Relaxed surfaces of RbAlO2 (Fd-3m)

Miller indices refer to the conventional cell with roughly a = 8.0 Å. A slab's termination, or an adsorbate's site, needn't be the most stable one. Unless it was free, the lattice is the bulk crystal's, which may come from another functional.

A (111) slab (12 Al, 24 O and 12 Rb atoms), relaxed in r2SCAN+rVV10 with the first 18 atoms held:
48
Lattice="5.6583 0 0 0 9.8005 0 0 0 29.76" pbc="T T F"
O 1.415 0.817 12.57
O 4.244 5.717 12.57
Rb 4.244 2.45 13.148
Rb 1.415 7.35 13.148
Al 1.415 0.817 14.303
Al 4.244 5.717 14.303
O 0 0 14.88
O 2.829 0 14.88
O 1.415 2.45 14.88
O 0 4.9 14.88
O 2.829 4.9 14.88
O 4.244 7.35 14.88
Al 1.415 4.084 15.458
Al 4.244 8.984 15.458
Rb 4.244 2.45 16.613
Rb 1.415 7.35 16.613
O 1.415 4.084 17.19
O 4.244 8.984 17.19
Rb 1.415 2.944 7.865
O 4.244 2.368 8.02
Rb 4.244 9.649 8.617
Al 4.244 2.822 9.681
O 1.415 9.506 9.831
O 4.244 4.543 10.016
Al 1.415 7.844 10.118
O 2.853 2.095 10.533
O 5.634 2.095 10.533
O 2.855 7.086 10.515
O 5.632 7.086 10.515
Al 1.415 1.19 10.859
Al 4.244 6.024 10.853
Rb 1.415 4.271 11.772
Rb 4.244 9.209 12.158
Rb 4.244 5.492 17.602
Rb 1.415 0.629 17.988
Al 1.415 3.71 18.901
Al 4.244 8.676 18.907
O 2.853 2.805 19.227
O 5.634 2.805 19.227
O 2.855 7.615 19.245
O 5.632 7.615 19.245
Al 1.415 6.857 19.642
O 4.244 0.358 19.744
O 1.415 5.195 19.929
Al 4.244 2.078 20.079
Rb 4.244 5.052 21.143
O 4.244 2.533 21.74
Rb 1.415 1.956 21.895

A (111) slab (6 Al, 12 O and 6 Rb atoms), relaxed in r2SCAN+rVV10 with the first 8 atoms held:
24
Lattice="5.6583 0 0 -2.8292 4.9003 0 0 0 28.605" pbc="T T F"
Al 1.415 2.45 12.57
O 0 1.633 13.148
O 2.829 1.633 13.148
O 1.415 4.084 13.148
Al 4.244 0.817 13.725
Rb -1.415 4.084 14.88
O 4.244 0.817 15.458
Rb 1.415 2.45 16.035
Al -1.415 4.084 8.288
O 1.415 0.82 8.544
O 0.003 3.265 8.544
O 2.826 3.265 8.544
Al 1.415 2.45 9.095
Rb 4.244 0.817 9.823
O 1.415 2.45 10.825
Rb -1.415 4.084 11.601
Al 4.244 0.817 17.194
O -1.415 2.452 17.793
O -2.828 4.899 17.793
O -0.001 4.899 17.793
Al -1.415 4.084 18.463
Rb 1.415 2.45 19.28
O -1.415 4.084 20.195
Rb 4.244 0.817 20.435

A (111) slab (20 Al, 40 O and 20 Rb atoms), relaxed in r2SCAN+rVV10 with the first 26 atoms held:
80
Lattice="5.6583 0 0 0 9.8005 0 0 0 39" pbc="T T F"
Al 1.415 4.084 15.458
Al 4.244 8.984 15.458
Rb 4.244 2.45 16.613
Rb 1.415 7.35 16.613
O 1.415 4.084 17.19
O 4.244 8.984 17.19
Rb 1.415 0.817 17.768
Rb 4.244 5.717 17.768
Al 1.415 4.084 18.923
Al 4.244 8.984 18.923
O 4.244 0.817 19.5
O 0 3.267 19.5
O 2.829 3.267 19.5
O 1.415 5.717 19.5
O 0 8.167 19.5
O 2.829 8.167 19.5
Al 4.244 2.45 20.078
Al 1.415 7.35 20.078
Rb 1.415 0.817 21.233
Rb 4.244 5.717 21.233
O 4.244 2.45 21.81
O 1.415 7.35 21.81
Rb 1.415 4.084 22.388
Rb 4.244 8.984 22.388
Al 4.244 2.45 23.543
Al 1.415 7.35 23.543
Rb 1.415 2.698 7.891
O 4.244 2.302 8.151
Rb 4.244 9.545 8.67
O 1.415 9.562 9.724
Al 4.244 2.801 9.797
O 4.244 4.541 10.114
Al 1.415 7.937 10.211
O 2.853 7.135 10.536
O 5.634 7.135 10.536
O 2.843 2.102 10.679
O 5.644 2.102 10.679
Al 1.415 1.138 10.904
Al 4.244 6.082 10.878
Rb 1.415 4.415 11.528
Rb 4.244 9.299 12.232
O 1.415 0.396 12.502
O 4.244 5.789 12.591
Rb 4.244 2.764 13.163
Rb 1.415 7.282 13.421
Al 1.415 0.791 14.24
Al 4.244 5.744 14.326
O 1.415 2.48 14.72
O 0.003 0.022 14.903
O 2.826 0.022 14.903
O 2.833 4.942 14.935
O 5.655 4.942 14.935
O 4.244 7.366 14.9
O 0.003 1.611 24.097
O 2.826 1.611 24.097
O 4.244 4.068 24.1
O 2.833 6.491 24.065
O 5.655 6.491 24.065
O 1.415 8.954 24.28
Al 4.244 5.69 24.674
Al 1.415 0.842 24.761
Rb 1.415 4.151 25.579
Rb 4.244 8.67 25.837
O 4.244 5.645 26.409
O 1.415 1.237 26.498
Rb 4.244 2.135 26.768
Rb 1.415 7.019 27.472
Al 1.415 0.495 28.096
Al 4.244 5.352 28.122
O 2.843 9.332 28.321
O 5.644 9.332 28.321
O 2.853 4.299 28.464
O 5.634 4.299 28.464
Al 1.415 3.496 28.789
O 4.244 6.893 28.886
Al 4.244 8.633 29.204
O 1.415 1.872 29.276
Rb 4.244 1.889 30.33
O 4.244 9.132 30.849
Rb 1.415 8.736 31.109

A (111) slab (10 Al, 20 O and 10 Rb atoms), relaxed in r2SCAN+rVV10 with the first 16 atoms held:
40
Lattice="5.6583 0 0 -2.8292 4.9003 0 0 0 37.845" pbc="T T F"
Rb -1.415 4.084 14.88
O 4.244 0.817 15.458
Rb 1.415 2.45 16.035
Al 4.244 0.817 17.19
O 0 0 17.768
O 2.829 0 17.768
O -1.415 2.45 17.768
Al -1.415 4.084 18.345
Rb 1.415 2.45 19.5
O -1.415 4.084 20.078
Rb 4.244 0.817 20.655
Al -1.415 4.084 21.81
O 1.415 0.817 22.388
O 0 3.267 22.388
O 2.829 3.267 22.388
Al 1.415 2.45 22.965
Al -1.415 4.084 8.279
O 1.415 0.821 8.53
O 0.004 3.265 8.53
O 2.825 3.265 8.53
Al 1.415 2.45 9.082
Rb 4.244 0.817 9.799
O 1.415 2.45 10.812
Rb -1.415 4.084 11.608
Al 1.415 2.45 12.554
O 0.006 1.637 13.152
O 2.823 1.637 13.152
O 1.415 4.077 13.152
Al 4.244 0.817 13.714
Rb 4.244 0.817 24.227
O 1.415 2.45 24.698
Rb -1.415 4.084 25.128
Al 1.415 2.45 26.435
O -0.005 1.631 27.019
O 2.834 1.631 27.019
O 1.415 4.089 27.019
Al 4.244 0.817 27.703
Rb -1.415 4.084 28.426
O 4.244 0.817 29.431
Rb 1.415 2.45 29.688
